Relaxed structures: amorphous Si54Al34P12 oxide

A learned potential made each cell by melting and quenching, and DFT then relaxed it at 0 K.

A cell of the glass, with its volume free (Al12O66P4Si19), relaxed in r2SCAN+rVV10:
101
Lattice="11.1345 0 0 0 11.1345 0 0 0 11.1345" pbc="T T T"
Si 0.26 7.961 0.046
O 4.017 0.159 0.088
Al 8.783 6.848 0.154
O 2.682 4.439 0.273
Si 4.79 9.918 0.358
O 1.558 7.17 0.496
O 7.813 8.304 0.536
P 4.059 4.815 0.823
O 3.897 8.933 1.218
O 7.905 1.695 1.344
O 4.026 6.246 1.291
O 10.592 8.581 1.346
O 10.806 0.131 1.419
O 0.273 2.985 1.423
Al 2.844 7.61 1.568
O 8.8 6.142 1.725
O 6.086 10.129 1.688
Si 7.457 9.094 1.836
O 4.326 3.898 2.063
Si 10.42 9.922 2.163
Al 0.243 1.516 2.289
O 8.686 10.178 2.372
O 6.698 4.817 2.523
Al 8.29 0.844 2.756
Si 8.216 5.286 2.9
O 1.768 1.177 2.964
O 2.093 8.094 3.068
O 7.139 8.243 3.172
O 9.126 4.01 3.273
Si 5.342 4.394 3.266
Al 5.472 10.758 3.278
O 9.808 1.547 3.43
O 0.009 9.756 3.59
O 6.809 0.757 3.739
O 4.268 0.858 3.84
O 4.558 5.652 3.941
Si 1.417 9.062 4.137
Si 2.622 0.745 4.215
Si 9.815 2.992 4.284
O 8.078 6.102 4.313
O 5.588 3.329 4.403
O 0.266 3.241 4.532
Si 7.478 7.553 4.608
O 5.363 9.698 4.582
O 2.39 10.32 4.581
Al 5.646 1.69 4.769
Si 4.485 6.403 5.332
O 5.977 7.28 5.42
O 3.682 7.812 5.418
O 2.297 1.759 5.462
O 0.978 8.299 5.476
O 8.301 8.458 5.599
O 9.01 2.848 5.658
Si 4.972 8.758 5.767
Si 1.139 2.841 5.874
O 5.505 1.181 6.377
O 1.828 4.188 6.423
O 4.045 5.511 6.579
O 0.076 2.259 6.94
Si 0.822 7.96 7.03
Si 9.579 2.469 7.18
Al 8.797 8.028 7.232
Si 2.579 5.308 7.307
O 5.192 9.11 7.253
O 1.779 6.696 7.387
O 10.45 7.683 7.395
O 7.93 6.497 7.529
O 8.87 1.121 7.607
P 5.468 0.921 7.882
O 1.322 9.287 7.913
O 9.3 3.733 8.133
O 4.107 0.37 8.28
O 8.064 9.192 8.335
O 6.545 11.052 8.25
O 6.304 4.856 8.479
O 5.685 2.252 8.577
P 6.989 6.202 8.681
Al 6.25 9.191 8.669
Al 8.609 10.903 8.668
O 2.845 4.767 8.797
O 10.409 10.467 8.811
O 6.085 7.342 8.981
P 0.702 10.123 9.084
O 1.607 0.178 9.34
Al 5.923 3.573 9.634
Al 8.8 4.241 9.679
Al 3.226 0.725 9.766
O 3.306 2.44 9.885
O 0.836 3.404 9.945
Si 2.391 3.723 9.942
O 7.925 5.867 9.948
O 5.594 9.456 10.245
O 8.084 0.283 10.265
O 7.527 3.076 10.289
O 0.843 9.254 10.348
O 10.218 7.241 10.399
O 9.853 2.107 10.606
Si 8.313 1.696 10.93
O 5.118 4.487 10.914
O 9.905 4.605 10.953
Si 10.841 3.311 11.112

A cell of the glass, with its volume free (Al12O66P4Si19), relaxed in r2SCAN+rVV10:
101
Lattice="11.2672 0 0 0 11.2672 0 0 0 11.2672" pbc="T T T"
P 6.684 1.838 0.081
O 10.324 11.148 0.312
Si 11.003 3.881 0.388
O 5.336 9.819 0.69
Si 4.473 11.164 0.653
O 9.466 4.354 0.789
O 5.528 1.15 0.862
O 5.672 6.884 0.899
Si 9.39 10.087 1.002
O 7.511 2.514 1.212
O 2.921 7.726 1.178
O 7.01 4.931 1.605
Si 8.256 3.878 1.715
O 0.631 4.06 1.748
O 3.28 11.172 1.769
O 10.304 9.151 1.906
P 6.511 6.326 2.018
O 8.295 10.845 1.989
O 7.7 7.227 2.268
O 2.221 2.171 2.613
Al 2.816 7.968 2.902
Si 2.554 0.656 3.048
Si 1.18 3.323 3.067
O 1.285 8.539 3.184
O 8.699 3.685 3.251
O 5.646 6.147 3.258
Si 10.982 8.622 3.289
O 6.2 10.904 3.299
P 7.686 10.659 3.375
O 1.078 0.132 3.518
O 4.286 8.752 3.64
O 10.174 7.305 3.658
Al 8.494 7.597 3.79
O 11.113 2.782 3.875
O 2.062 4.248 4.044
O 7.99 9.315 3.991
O 3.085 6.604 4.109
O 3.613 0.393 4.216
O 8.306 0.552 4.185
Al 4.786 10.419 4.192
Si 9.794 3.544 4.442
Al 4.785 7.123 4.392
O 10.693 9.684 4.5
Si 0.337 10.95 4.891
O 7.738 6.693 5.005
Si 2.431 5.405 5.099
O 10.16 4.89 5.171
O 10.523 0.651 5.616
Si 8.948 0.915 5.644
O 8.967 2.603 5.644
O 1.098 5.826 5.866
O 5.331 10.248 5.911
O 5.207 7.59 5.958
O 1.482 10.747 5.99
O 3.646 5.102 6.125
Si 8.181 6.448 6.517
Si 10.963 5.423 6.646
O 3.013 8.799 6.606
Si 4.605 8.916 6.611
O 9.839 6.776 6.709
O 8.043 0.243 6.774
O 7.886 4.959 7.013
Si 1.786 9.725 7.188
Al 8.868 3.585 7.318
O 10.524 4.069 7.468
O 7.52 7.537 7.484
Al 6.49 10.607 7.504
O 0.483 8.945 7.617
Si 4.079 4.879 7.747
O 4.97 3.537 7.806
O 5.398 9.116 8.02
Al 10.67 7.699 8.066
O 0.321 6.213 8.153
O 7.912 2.549 8.334
O 4.97 6.13 8.271
O 6.126 0.798 8.364
Al 6.05 7.423 8.355
O 2.5 10.499 8.411
Al 6.099 2.54 8.583
O 2.726 4.789 8.61
O 7.779 10.157 8.793
Al 8.15 0.772 8.877
O 9.894 0.836 9.152
O 9.532 8.128 9.259
Al 1.378 5.525 9.373
Si 8.213 8.877 9.714
O 6.79 7.985 9.927
Si 2.312 10.813 9.968
O 1.1 0.551 10.174
O 1.812 6.989 10.306
O 4.059 8.068 10.278
O 6.081 2.837 10.378
O 3.719 0.129 10.505
Si 10.813 0.934 10.453
O 0.381 4.706 10.493
O 7.6 0.868 10.651
O 2.008 9.403 10.809
P 2.691 8.003 10.957
O 10.823 2.336 11.245
Al 5.553 8.31 11.178
O 8.428 9.304 11.261

A cell of the glass, with its volume free (Al12O66P4Si19), relaxed in r2SCAN+rVV10:
101
Lattice="11.4063 0 0 0 11.4063 0 0 0 11.4063" pbc="T T T"
Si 3.81 1.269 0.01
O 9.84 1.61 0.098
O 2.446 6.571 0.241
P 10.23 0.184 0.585
Si 9.953 5.488 0.569
O 2.68 0.566 0.982
O 4.98 1.868 0.962
O 7.051 4.597 1.058
O 1.681 9.541 1.083
O 8.994 10.855 1.093
Al 2.475 7.961 1.166
O 8.866 6.437 1.333
Al 5.632 8.404 1.256
O 10.477 4.29 1.557
O 11.188 0.313 1.75
O 6.771 9.638 1.684
O 3.96 8.816 1.751
O 1.251 2.659 2.016
Si 7.438 5.997 1.981
O 6.212 6.961 2.015
Al 3.21 10.459 1.979
Al 1.386 0.957 2.132
Si 7.732 10.761 2.218
O 7.03 0.825 2.3
Si 5.447 1.203 2.383
Si 0.249 3.771 2.572
Al 0.769 9.545 2.607
O 1.358 7.762 2.689
O 4.557 11.334 2.704
O 1.098 5.094 3.02
O 1.818 10.925 3.144
O 10.686 9.327 3.383
O 5.227 2.429 3.495
O 7.793 5.677 3.527
Si 1.144 6.531 3.709
O 8.397 10.491 3.679
O 10.97 3.049 3.861
Si 9.457 9.48 4.376
O 2.505 6.684 4.631
O 11.231 6.729 4.639
O 8.664 8.059 4.608
Si 7.916 6.661 4.812
P 5.36 2.761 5
O 6.583 3.657 5.173
Si 10.751 3.039 5.458
O 4.122 3.537 5.478
O 8.976 5.647 5.675
O 6.631 6.657 5.717
O 5.483 1.468 5.771
O 9.193 2.867 5.781
O 10.009 10.01 5.832
Si 10.603 5.929 5.905
O 11.278 4.497 6.002
Al 8.016 4.042 6.091
P 2.742 6.864 6.146
O 0.138 2.019 6.393
O 4.119 7.408 6.368
O 1.68 7.854 6.656
O 2.521 5.516 6.791
Al 3.585 4.149 7.047
Al 5.587 6.743 7.077
O 10.764 6.759 7.25
Si 10.198 10.074 7.435
Al 5.451 1.089 7.502
O 6.844 0.117 7.722
O 7.587 4.401 7.711
O 5.047 5.075 7.696
O 4.012 0.265 7.938
Si 0.571 7.639 7.898
Al 10.97 1.829 8
O 10.859 0.047 8.081
O 2.728 3.136 8.089
O 11.323 9.097 8.065
O 8.798 9.835 8.149
O 5.634 2.644 8.337
Si 6.202 4.121 8.436
O 6.161 7.502 8.466
Si 7.619 10.715 8.837
O 9.627 2.454 8.928
O 4.295 9.244 9.05
O 1.273 7.009 9.13
Si 3.679 10.729 9.183
O 0.855 1.734 9.286
O 2.102 10.571 9.439
Si 2.014 2.97 9.508
Al 0.61 11.31 9.501
Si 5.67 8.544 9.582
O 6.773 9.727 9.748
O 8.273 0.373 9.889
O 6.443 4.669 10.02
O 1.32 4.289 10.054
Si 8.863 1.815 10.165
O 4.361 0.038 10.527
Al 1.275 5.977 10.538
O 3.098 2.414 10.574
O 7.635 2.71 10.836
O 8.906 4.8 10.811
O 10.91 10.894 10.824
P 7.499 4.227 11.041
O 5.481 7.919 11.024
O 11.097 6.258 11.258

A cell of the glass, with its volume free (Al11O65P5Si18), relaxed in r2SCAN+rVV10:
99
Lattice="10.7817 0 0 0 10.7817 0 0 0 10.7817" pbc="T T T"
O 9.835 3.567 0.034
Si 4.163 6.217 0.034
O 5.053 0.67 0.053
Si 9.692 10.691 0.232
O 7.073 7.538 0.309
O 8.871 9.307 0.28
Al 3.459 1.274 0.382
O 1.248 7.546 0.434
Si 7.286 9.135 0.408
O 8.79 1.146 0.711
O 9.563 5.898 1.006
O 2.776 10.546 0.993
O 0.162 10.476 1.251
Al 9.437 2.55 1.48
O 4.24 6.423 1.612
O 6.548 9.85 1.578
O 3.335 2.313 1.719
Al 1.255 7.611 2.121
O 8.601 3.824 2.348
O 0.317 4.62 2.478
Si 9.546 5.092 2.486
P 2.919 10.166 2.452
O 10.684 1.943 2.574
O 2.716 8.621 2.594
Si 0.193 0.387 2.717
O 5.015 3.89 2.92
O 10.639 8.064 2.933
O 4.26 10.454 3.022
Si 3.71 2.905 3.116
O 2.078 6.333 3.066
Al 3.915 7.238 3.164
Al 5.956 9.821 3.185
O 1.758 0.052 3.259
O 8.045 8.4 3.378
O 5.487 8.112 3.51
Si 1.454 4.929 3.567
O 2.549 3.808 3.739
O 6.59 5.579 3.67
O 9.892 10.44 3.674
Si 9.534 8.844 3.782
O 9.321 5.905 3.921
P 5.941 4.292 4.099
Al 6.937 7.269 4.115
O 6.65 0.107 4.327
O 4.108 1.858 4.27
O 6.892 3.146 4.34
O 3.721 7.003 4.919
O 0.679 4.918 5.014
Al 6.928 1.558 5.097
O 5.059 4.445 5.354
Si 9.974 5.451 5.357
O 9.659 8.491 5.366
O 1.371 7.917 5.745
Si 4.003 1.514 5.833
O 7.31 7.066 5.8
O 8.981 4.276 5.857
O 8.467 1.785 5.982
O 3.995 10.697 6.082
Si 2.808 7.318 6.185
O 5.569 1.925 6.372
O 2.798 2.343 6.49
Si 10.717 8.062 6.461
O 10.353 6.384 6.718
P 8.89 3.014 6.77
Al 4.291 5.107 6.769
O 2.629 5.786 6.87
O 5.935 8.946 6.983
Si 6.469 7.388 7.113
O 3.384 8.449 7.201
Si 4.482 9.609 7.176
O 10.304 2.864 7.334
O 5.239 6.391 7.317
Al 1.289 2.319 7.429
O 1.182 0.637 7.693
O 7.727 3.363 7.728
O 10.622 9.073 7.686
Al 6.052 2.752 7.873
O 4.53 3.816 8.134
Al 0.984 5.568 8.137
O 1.75 3.883 8.363
O 7.332 7.196 8.494
O 1.461 7.11 8.63
Si 0.595 10.226 8.572
O 4.564 10.443 8.61
O 6.349 1.4 8.905
Si 3.194 3.715 9.223
O 10.424 5.443 9.35
O 1.766 9.513 9.445
O 10.263 0.12 9.527
P 5.674 0.204 9.557
O 3.098 2.22 9.751
O 6.676 9.856 9.782
Si 6.997 6.466 9.898
Si 2.012 7.957 9.87
O 8.05 5.199 10.031
O 5.565 5.772 10.1
O 3.6 7.578 10.099
O 3.225 4.928 10.283
P 9.527 5.007 10.472

A cell of the glass, with its volume free (Al12O66P4Si19), relaxed in r2SCAN+rVV10:
101
Lattice="11.4383 0 0 0 11.4383 0 0 0 11.4383" pbc="T T T"
P 6.326 3.683 0.075
Si 10.108 3.335 0.192
O 9.103 2.119 0.329
O 0.129 2.721 0.293
O 11.303 6.82 0.331
Si 9.798 7.389 0.299
Si 1.685 3.126 0.353
O 6.018 7.056 0.595
O 8.277 10.925 0.618
O 5.355 10.044 0.663
O 5.309 2.818 0.803
O 1.691 4.719 0.807
O 7.227 4.298 1.14
Al 2.97 8.795 1.334
Si 3.023 0.505 1.397
O 2.216 1.912 1.374
O 9.868 4.43 1.417
Si 1.03 6.145 1.359
Al 8.545 1.099 1.543
O 2.066 7.362 1.477
Al 6.723 10.604 1.512
O 2.437 10.451 1.623
Al 8.35 5.538 1.669
O 9.192 7.356 1.816
O 6.847 0.832 2.034
Al 6.027 7.76 2.122
Al 5.468 1.911 2.321
O 4.259 0.701 2.372
O 4.341 8.218 2.513
O 7.13 9.164 2.455
O 0.343 5.833 2.776
O 6.995 6.466 2.9
O 9.954 9.95 2.891
Al 8.799 8.674 2.966
O 9.218 1.421 3.057
Al 10.608 4.626 3.087
O 8.971 5.243 3.491
O 5.626 2.934 3.673
O 11.104 3.157 3.777
O 0.985 9.638 3.868
Si 10.965 10.419 4.034
O 11.351 0.531 4.149
Si 10.334 1.812 4.125
Si 8.038 6.359 4.198
Al 3.818 7.924 4.155
O 8.677 7.788 4.452
O 2.152 7.618 4.743
O 3.412 9.606 4.733
O 4.958 6.81 4.798
P 1.969 9.137 4.948
Si 5.829 2.98 5.24
O 7.173 5.884 5.49
O 10.386 9.896 5.462
O 9.625 1.885 5.62
O 7.416 3.008 5.565
O 5.168 4.479 5.718
P 5.671 5.905 5.789
O 5.018 1.834 6.029
O 9.471 4.373 6.104
P 8.835 3.064 6.298
O 1.419 9.587 6.306
Si 11.244 9.616 6.781
O 5.51 6.483 7.17
O 11.008 8.155 7.395
Si 5.207 1.614 7.654
O 8.573 2.614 7.741
O 6.336 9.06 7.672
O 6.314 0.366 7.786
O 11.086 10.803 7.836
O 5.865 3.001 8.12
Si 5.421 7.803 8.178
O 3.877 8.159 8.31
O 3.848 1.238 8.41
Si 6.459 10.423 8.581
Al 7.393 3.42 8.788
O 7.967 5.083 8.88
Si 0.023 7.682 8.895
O 1.436 6.995 9.094
O 10.207 6.708 9.297
Si 0.089 10.73 9.413
O 6.064 7.205 9.526
O 7.802 10.318 9.508
O 5.147 10.361 9.531
O 1.375 0.179 9.658
Al 2.738 1.271 9.722
Al 2.918 7.655 9.676
O 0.247 9.116 9.704
Si 9.214 5.501 9.759
O 9.984 4.16 10.236
O 10.223 11.163 10.295
O 2.426 2.826 10.406
O 7.081 2.89 10.465
O 3.757 6.497 10.625
O 5.628 4.805 10.728
Si 8.924 10.298 10.676
Si 5.333 6.417 10.754
O 3.272 9.055 10.947
Si 4.351 10.305 10.884
O 9.374 8.786 11.068
O 3.591 0.328 11.164
O 8.733 6.202 11.229

A cell of the glass, with its volume free (Al12O66P4Si19), relaxed in r2SCAN+rVV10:
101
Lattice="11.1261 0 0 0 11.1261 0 0 0 11.1261" pbc="T T T"
Si 9.381 0.189 0.101
O 4.241 1.154 0.234
O 4.03 3.603 0.263
O 5.661 9.711 0.268
O 0.168 5.424 0.509
Al 9.625 8.354 0.523
O 7.803 11.061 0.503
O 10.383 10.048 0.57
O 6.299 2.595 0.662
Al 4.02 9.036 0.66
O 9.944 1.495 0.778
P 7.087 9.672 0.774
O 2.595 10.13 0.78
Al 6.801 4.295 1.032
Al 0.293 2.264 1.231
Al 0.922 10.362 1.386
Al 3.21 0.636 1.615
O 8.4 4.038 1.58
O 1.409 0.963 1.662
Si 3.97 4.132 1.846
O 5.428 4.771 2.04
O 2.617 4.905 2.045
Al 0.932 5.129 1.993
O 9.333 7.689 2.155
O 7.183 9.404 2.245
O 4.152 8.457 2.289
O 10.936 3.541 2.43
O 3.812 2.631 2.637
O 0.418 9.601 2.839
Si 9.319 3.878 2.852
O 4.023 10.999 2.937
O 0.525 6.446 3.036
Si 10.118 6.741 3.291
Al 8.122 8.578 3.525
Si 3.974 9.479 3.548
O 9.404 5.309 3.586
O 8.566 2.839 3.916
O 7.041 7.256 3.931
O 5.823 2.265 4.341
Si 4.234 2.7 4.252
O 2.533 9.286 4.307
Si 1.047 9.915 4.292
O 1.097 0.44 4.384
O 9.681 7.649 4.54
O 6.786 4.644 4.557
O 8.246 9.901 4.627
Si 7.156 3.098 4.692
O 3.938 4.208 4.711
O 4.966 9.218 4.811
Si 6.767 6.164 5.021
O 3.289 1.719 5.107
Si 1.816 1.257 5.545
O 0.275 9.434 5.595
O 5.263 6.444 5.774
O 0.899 2.565 5.986
Al 10.528 8.053 6.019
Al 4.059 5.093 6.203
Al 5.11 8.218 6.172
O 7.392 2.809 6.321
O 7.834 6.268 6.272
Al 7.983 9.808 6.265
O 1.927 0.279 6.843
O 0.234 6.782 6.795
O 6.738 8.577 6.818
O 9.632 3.637 6.906
O 2.707 5.815 7.011
O 9.124 8.505 7.053
Si 10.918 2.583 7.152
O 10.245 1.108 7.253
O 4.805 3.911 7.269
Si 7.869 7.481 7.33
O 7.903 11.031 7.44
P 8.226 3.326 7.486
O 4.335 8.208 7.742
Si 1.466 6.49 7.762
O 4.011 1.341 7.87
Si 2.732 0.417 8.222
Si 8.994 0.726 8.215
O 7.571 4.482 8.189
Si 4.246 2.887 8.33
O 1.98 7.977 8.399
O 8.326 2.223 8.548
O 0.321 3.053 8.579
O 7.682 6.959 8.82
P 3.329 8.571 8.809
O 3.184 10.105 8.804
O 2.862 3.426 8.977
O 0.922 5.762 9.111
O 1.821 1.08 9.382
Si 7.941 5.495 9.492
O 9.479 0.15 9.617
O 5.327 2.619 9.555
Si 1.548 2.694 9.579
O 9.511 5.255 9.707
Si 10.883 6.007 10.227
O 3.727 8.173 10.217
O 10.523 7.569 10.438
O 6.955 5.209 10.684
P 4.998 2.435 11.05
O 1.173 3.008 11.078
O 7.973 8.686 11.115
